Relaxed structures from a DFT study of Si on P's site in InP (F-43m)

They can include metastable forms, forms that only their symmetry keeps from distorting, and reference structures, such as a clean host or a free molecule. Many lattices were held, and may come from another functional. Learned potentials proposed many of the starting structures, and made any amorphous part.

A supercell with the defect (108 In, 107 P and 1 Si atoms, charge -1), relaxed in r2SCAN:
216
Lattice="0 0 17.7201 0 17.7203 0 -17.7203 0 0" pbc="T T T"
In -11.819 -0.001 0.001
In -5.89 -0.001 0.001
In -2.953 2.936 0.001
In -14.757 2.963 0.003
In -8.859 2.953 -0.001
In -5.904 5.905 0
In -0.001 5.901 0.001
In -14.767 8.861 -0.001
In -2.953 8.866 0.002
In -11.815 11.816 0
In -5.916 11.804 0.004
In 0 11.829 0
In -14.783 14.767 0
In -8.854 14.768 0.002
In -2.938 14.78 0.014
In -0.012 17.706 0.015
P -16.228 1.493 1.464
P -10.336 1.476 1.477
P -4.445 1.492 1.49
P -13.28 4.44 1.478
P -7.393 4.44 1.476
P -1.476 4.423 1.477
P -16.245 7.384 1.477
P -10.337 7.384 1.477
P -4.429 7.383 1.477
P -13.281 10.328 1.475
P -7.393 10.327 1.479
P -1.477 10.343 1.476
P -16.229 13.276 1.489
P -10.337 13.291 1.477
P -4.446 13.274 1.464
P -13.297 16.244 1.476
P -7.378 16.243 1.477
Si -1.478 16.245 1.476
In -14.759 11.806 2.949
In -0.015 14.782 2.939
In -2.939 17.707 2.94
In -14.783 0 2.953
In 0 2.937 2.954
In -11.814 2.952 2.954
In -5.915 2.962 2.95
In -14.768 5.907 2.954
In -8.863 5.909 2.955
In -2.952 5.901 2.952
In -11.811 8.858 2.955
In -5.905 8.859 2.955
In -0.002 8.866 2.952
In -8.861 11.816 2.955
In -2.954 11.829 2.952
In -11.82 14.769 2.951
In -5.892 14.767 2.953
In -8.854 17.719 2.953
P -13.291 1.476 4.428
P -7.386 1.48 4.433
P -1.49 1.493 4.446
P -16.244 4.429 4.428
P -10.338 4.431 4.432
P -4.433 4.432 4.433
P -13.289 7.383 4.431
P -7.385 7.384 4.432
P -1.477 7.383 4.429
P -16.241 10.335 4.432
P -10.337 10.336 4.432
P -4.429 10.338 4.429
P -13.288 13.288 4.433
P -7.382 13.291 4.429
P -1.465 13.275 4.445
P -16.229 16.231 4.444
P -10.337 16.244 4.429
P -4.446 16.256 4.446
In -11.815 0 5.904
In 0 0.001 5.891
In -14.769 2.952 5.905
In -8.86 2.954 5.906
In -2.95 2.962 5.916
In -11.814 5.907 5.907
In -5.907 5.907 5.907
In 0 5.905 5.904
In -14.767 8.861 5.905
In -8.86 8.861 5.906
In -2.955 8.86 5.904
In -11.814 11.814 5.906
In -5.905 11.815 5.905
In -0.004 11.805 5.915
In -14.759 14.771 5.914
In -8.861 14.765 5.905
In -2.953 14.768 5.891
In -5.916 17.717 5.916
P -16.245 1.476 7.383
P -10.337 1.478 7.384
P -4.433 1.48 7.386
P -13.291 4.43 7.382
P -7.384 4.431 7.384
P -1.475 4.44 7.393
P -16.243 7.383 7.384
P -10.337 7.384 7.384
P -4.431 7.384 7.384
P -13.29 10.337 7.384
P -7.383 10.337 7.383
P -1.479 10.328 7.392
P -16.241 13.288 7.385
P -10.337 13.289 7.384
P -4.429 13.292 7.382
P -13.281 16.245 7.393
P -7.393 16.242 7.393
P -1.477 16.244 7.377
In -14.767 0.001 8.859
In -8.863 0.002 8.863
In -11.815 2.955 8.86
In -5.906 2.954 8.86
In 0.001 2.953 8.859
In -14.766 5.906 8.86
In -8.86 5.906 8.86
In -2.955 5.91 8.863
In -11.816 8.861 8.859
In -5.906 8.861 8.859
In 0.001 8.857 8.863
In -14.767 11.815 8.859
In -8.86 11.814 8.859
In -2.955 11.816 8.86
In -11.811 14.765 8.862
In -5.905 14.765 8.861
In -0.002 14.768 8.854
In -2.953 17.718 8.854
P -13.289 1.478 10.336
P -7.384 1.478 10.338
P -1.476 1.475 10.337
P -16.242 4.431 10.336
P -10.337 4.43 10.337
P -4.431 4.431 10.338
P -13.29 7.384 10.337
P -7.384 7.383 10.337
P -1.476 7.383 10.337
P -16.243 10.336 10.337
P -10.337 10.336 10.336
P -4.431 10.336 10.336
P -13.29 13.289 10.338
P -7.385 13.288 10.336
P -1.477 13.291 10.337
P -16.245 16.244 10.336
P -10.337 16.243 10.337
P -4.429 16.243 10.337
In -11.81 0.002 11.811
In -5.904 0 11.816
In -0.001 -0.001 11.82
In -14.767 2.953 11.813
In -8.86 2.955 11.815
In -2.954 2.951 11.815
In -17.718 5.91 11.81
In -11.814 5.907 11.813
In -5.907 5.906 11.814
In -14.766 8.86 11.814
In -8.86 8.86 11.814
In -2.955 8.857 11.811
In -11.814 11.813 11.814
In -5.907 11.814 11.813
In 0 11.816 11.815
In -14.769 14.766 11.814
In -8.863 14.765 11.81
In -2.952 14.768 11.819
P -16.24 1.48 13.288
P -10.336 1.478 13.289
P -4.428 1.475 13.292
P -13.289 4.431 13.289
P -7.382 4.429 13.291
P -1.478 4.439 13.281
P -16.242 7.384 13.289
P -10.337 7.383 13.29
P -4.431 7.382 13.289
P -13.291 10.338 13.29
P -7.384 10.336 13.289
P -1.475 10.327 13.28
P -16.244 13.292 13.291
P -10.338 13.289 13.289
P -4.433 13.287 13.288
P -13.28 16.242 13.28
P -7.393 16.245 13.281
P -1.476 16.243 13.297
In -8.859 0.001 14.767
In -2.953 -0.001 14.784
In -11.812 2.953 14.767
In -5.905 2.951 14.769
In -0.003 2.962 14.758
In -14.767 5.908 14.767
In -8.86 5.905 14.765
In -2.954 5.906 14.769
In -11.815 8.86 14.765
In -5.906 8.86 14.766
In 0.001 8.861 14.767
In -14.769 11.815 14.768
In -8.86 11.814 14.766
In -2.95 11.804 14.758
In -11.814 14.766 14.768
In -5.915 14.77 14.758
In 0 14.766 14.783
In -14.757 17.717 14.757
P -13.287 1.48 16.24
P -7.382 1.475 16.245
P -1.462 1.491 16.229
P -16.24 4.432 16.24
P -10.336 4.431 16.242
P -4.428 4.428 16.245
P -13.289 7.384 16.242
P -7.384 7.383 16.242
P -1.476 7.383 16.245
P -16.245 10.337 16.244
P -10.337 10.336 16.242
P -4.433 10.334 16.24
P -13.291 13.292 16.244
P -7.386 13.287 16.24
P -1.49 13.274 16.227
P -10.336 16.243 16.244
P -4.445 16.229 16.229
P -16.228 16.256 16.227
In -11.81 5.91 17.718
In -8.863 8.857 17.718
